Relaxed structures: P-3m1 CaMg2Bi2(0001) on F-43m GaAs(110)

5 cells of CaMg2Bi2(0001) on 4 of GaAs(110), with [1-100] along [1-10]; the film is strained by −2.6% and −4.5% in the plane and +2.4% along its normal. The learned potential PET-MAD placed the film on the substrate, for up to three pairs of terminations. DFT then relaxed up to 6 Å on each side of the interface, with the rest of the substrate held and the rest of the film rigid, and the same atoms of each slab alone.

The interface (48 As, 30 Bi, 15 Ca, 48 Ga and 30 Mg atoms), relaxed in r2SCAN+rVV10:
171
Lattice="-7.9899 0 0 -3.9949 -11.2994 0 0 0 60.48" pbc="T T F"
As -7.998 -10.071 7.314
As -4.003 -10.071 7.314
As -7.998 -4.421 7.314
As -4.003 -4.421 7.314
Ga -9.995 -8.879 7.983
Ga -6 -8.879 7.983
Ga -6 -3.229 7.983
Ga -2.005 -3.229 7.983
Ga -7.991 -11.285 9.468
Ga -3.996 -11.285 9.468
Ga -7.991 -5.635 9.468
Ga -3.996 -5.635 9.468
As -9.99 -7.053 9.568
As -5.995 -7.053 9.568
As -5.995 -1.403 9.568
As -2 -1.403 9.568
As -7.991 -9.912 11.533
As -3.996 -9.912 11.533
As -7.991 -4.263 11.533
As -3.996 -4.263 11.533
Ga -9.988 -8.489 11.565
Ga -5.992 -8.489 11.565
Ga -5.992 -2.839 11.565
Ga -1.998 -2.839 11.565
As -9.987 -7.062 13.547
As -5.992 -7.062 13.547
Ga -7.99 -5.65 13.547
Ga -3.995 -5.65 13.547
As -5.992 -1.412 13.547
As -1.998 -1.412 13.547
Ga -3.995 0 13.547
Ga 0 0 13.547
As -7.99 -9.887 15.544
As -3.995 -9.887 15.544
Ga -9.987 -8.475 15.544
Ga -5.992 -8.475 15.544
As -7.99 -4.237 15.544
As -3.995 -4.237 15.544
Ga -5.992 -2.825 15.544
Ga -1.998 -2.825 15.544
As -9.987 -7.062 17.542
As -5.992 -7.062 17.542
Ga -7.99 -5.65 17.542
Ga -3.995 -5.65 17.542
As -5.992 -1.412 17.542
As -1.998 -1.412 17.542
Ga -3.995 0 17.542
Ga 0 0 17.542
As -7.99 -9.887 19.539
As -3.995 -9.887 19.539
Ga -9.987 -8.475 19.539
Ga -5.992 -8.475 19.539
As -7.99 -4.237 19.539
As -3.995 -4.237 19.539
Ga -5.992 -2.825 19.539
Ga -1.998 -2.825 19.539
As -9.987 -7.062 21.537
As -5.992 -7.062 21.537
Ga -7.99 -5.65 21.537
Ga -3.995 -5.65 21.537
As -5.992 -1.412 21.537
As -1.998 -1.412 21.537
Ga -3.995 0 21.537
Ga 0 0 21.537
As -7.99 -9.887 23.534
As -3.995 -9.887 23.534
Ga -9.987 -8.475 23.534
Ga -5.992 -8.475 23.534
As -7.99 -4.237 23.534
As -3.995 -4.237 23.534
Ga -5.992 -2.825 23.534
Ga -1.998 -2.825 23.534
As -9.983 -7.077 25.523
As -6.004 -7.05 25.509
Ga -3.993 -5.682 25.485
As -5.995 -1.383 25.508
As -1.99 -1.405 25.507
Ga -7.976 -11.282 25.565
Ga -4.003 -11.277 25.573
Ga -8.001 -5.63 25.575
As -4.007 -4.188 27.424
Ga -10.001 -8.528 27.49
Ga -5.958 -8.456 27.489
Ga -6.011 -2.796 27.484
Ga -1.99 -2.8 27.499
As -7.961 -9.861 27.585
As -4.013 -9.921 27.642
As -7.982 -4.228 27.606
Ga -3.985 -5.912 29.057
As -9.982 -7.127 29.466
As -5.984 -1.507 29.507
As -2.101 -1.531 29.522
Ga -8.035 -11.296 29.59
As -5.972 -7.171 29.616
Ga -8 -5.713 29.608
Ga -8.042 -0.25 29.603
Mg -5.433 -9.196 31.448
Mg -1.614 -2.816 31.734
Mg -9.708 -7.724 31.935
Mg -5.379 -5.513 31.944
Mg -5.604 -1.141 32.012
Bi -8.053 -10.011 32.253
Bi -8.18 -5.234 32.449
Bi -0.263 -0.428 32.644
Bi -4.113 -3.238 32.972
Bi -4.134 -7.605 33.302
Ca -2.835 -0.792 34.627
Ca -6.856 -7.621 34.708
Ca -6.807 -3.108 34.676
Ca -10.742 -9.911 34.768
Ca -2.744 -5.315 34.809
Bi -5.465 -9.876 36.603
Bi -9.433 -7.614 36.609
Bi -5.47 -5.348 36.617
Bi -1.442 -3.055 36.586
Bi -5.446 -0.843 36.587
Mg -8.095 -9.867 37.662
Mg -4.101 -7.607 37.662
Mg -8.095 -5.347 37.662
Mg -4.101 -3.087 37.662
Mg -8.095 -0.827 37.662
Mg -5.463 -9.868 39.587
Mg -9.457 -7.608 39.587
Mg -5.463 -5.348 39.587
Mg -1.468 -3.088 39.587
Mg -5.463 -0.828 39.587
Bi -8.109 -9.867 40.648
Bi -4.114 -7.607 40.648
Bi -8.109 -5.348 40.648
Bi -4.114 -3.088 40.648
Bi -8.109 -0.828 40.648
Ca -10.774 -9.867 42.54
Ca -6.779 -7.607 42.54
Ca -2.784 -5.347 42.54
Ca -6.779 -3.087 42.54
Ca -2.784 -0.828 42.54
Bi -5.448 -9.867 44.432
Bi -9.443 -7.607 44.432
Bi -5.448 -5.348 44.432
Bi -1.454 -3.088 44.432
Bi -5.448 -0.828 44.432
Mg -8.095 -9.867 45.493
Mg -4.101 -7.607 45.493
Mg -8.095 -5.347 45.493
Mg -4.101 -3.087 45.493
Mg -8.095 -0.827 45.493
Mg -5.463 -9.868 47.418
Mg -9.457 -7.608 47.418
Mg -5.463 -5.348 47.418
Mg -1.468 -3.088 47.418
Mg -5.463 -0.828 47.418
Bi -8.109 -9.867 48.479
Bi -4.114 -7.607 48.479
Bi -8.109 -5.348 48.479
Bi -4.114 -3.088 48.479
Bi -8.109 -0.828 48.479
Ca -10.76 -9.87 50.385
Ca -6.765 -7.61 50.385
Ca -2.77 -5.35 50.385
Ca -6.765 -3.09 50.385
Ca -2.77 -0.83 50.385
Bi -5.434 -9.871 52.381
Bi -9.429 -7.612 52.381
Bi -5.434 -5.352 52.381
Bi -1.439 -3.092 52.381
Bi -5.434 -0.832 52.381
Mg -8.078 -9.869 53.168
Mg -4.083 -7.609 53.168
Mg -8.078 -5.349 53.168
Mg -4.083 -3.09 53.168
Mg -8.078 -0.83 53.168

The strained slab of P-3m1 CaMg2Bi2(0001) alone (30 Bi, 15 Ca and 30 Mg atoms), relaxed in r2SCAN+rVV10:
75
Lattice="-7.9899 0 0 -3.9949 -11.2994 0 0 0 34.56" pbc="T T F"
Mg -5.49 -9.85 6.656
Mg -9.485 -7.592 6.659
Mg -5.49 -5.333 6.651
Mg -1.495 -3.072 6.657
Mg -5.49 -0.81 6.655
Bi -4.136 -7.592 7.447
Bi -8.129 -5.333 7.439
Bi -4.136 -3.073 7.44
Bi -8.13 -0.811 7.442
Bi -8.13 -9.851 7.451
Ca -10.789 -9.858 9.442
Ca -6.794 -7.593 9.444
Ca -2.799 -5.335 9.442
Ca -6.793 -3.078 9.436
Ca -2.799 -0.818 9.442
Bi -5.452 -9.856 11.342
Bi -9.447 -7.596 11.342
Bi -5.452 -5.335 11.342
Bi -1.456 -3.076 11.341
Bi -5.452 -0.817 11.341
Mg -8.094 -9.856 12.404
Mg -4.099 -7.596 12.404
Mg -8.094 -5.336 12.404
Mg -4.099 -3.076 12.404
Mg -8.094 -0.816 12.404
Mg -5.461 -9.857 14.329
Mg -9.456 -7.597 14.329
Mg -5.461 -5.337 14.329
Mg -1.466 -3.077 14.329
Mg -5.461 -0.817 14.329
Bi -8.107 -9.857 15.39
Bi -4.112 -7.597 15.39
Bi -8.107 -5.337 15.39
Bi -4.112 -3.077 15.39
Bi -8.107 -0.817 15.39
Ca -10.772 -9.856 17.282
Ca -6.777 -7.597 17.282
Ca -2.783 -5.337 17.282
Ca -6.777 -3.077 17.282
Ca -2.783 -0.817 17.282
Bi -5.447 -9.857 19.174
Bi -9.442 -7.597 19.174
Bi -5.447 -5.337 19.174
Bi -1.452 -3.077 19.174
Bi -5.447 -0.817 19.174
Mg -8.094 -9.856 20.235
Mg -4.099 -7.596 20.235
Mg -8.094 -5.336 20.235
Mg -4.099 -3.076 20.235
Mg -8.094 -0.816 20.235
Mg -5.461 -9.857 22.16
Mg -9.456 -7.597 22.16
Mg -5.461 -5.337 22.16
Mg -1.466 -3.077 22.16
Mg -5.461 -0.817 22.16
Bi -8.107 -9.857 23.221
Bi -4.112 -7.597 23.221
Bi -8.107 -5.337 23.221
Bi -4.112 -3.077 23.221
Bi -8.107 -0.817 23.221
Ca -10.758 -9.859 25.126
Ca -6.763 -7.599 25.126
Ca -2.768 -5.339 25.126
Ca -6.763 -3.079 25.126
Ca -2.768 -0.819 25.126
Bi -5.432 -9.861 27.123
Bi -9.427 -7.601 27.123
Bi -5.432 -5.341 27.123
Bi -1.437 -3.081 27.123
Bi -5.432 -0.821 27.123
Mg -8.076 -9.859 27.909
Mg -4.081 -7.599 27.909
Mg -8.076 -5.339 27.909
Mg -4.081 -3.079 27.909
Mg -8.076 -0.819 27.909
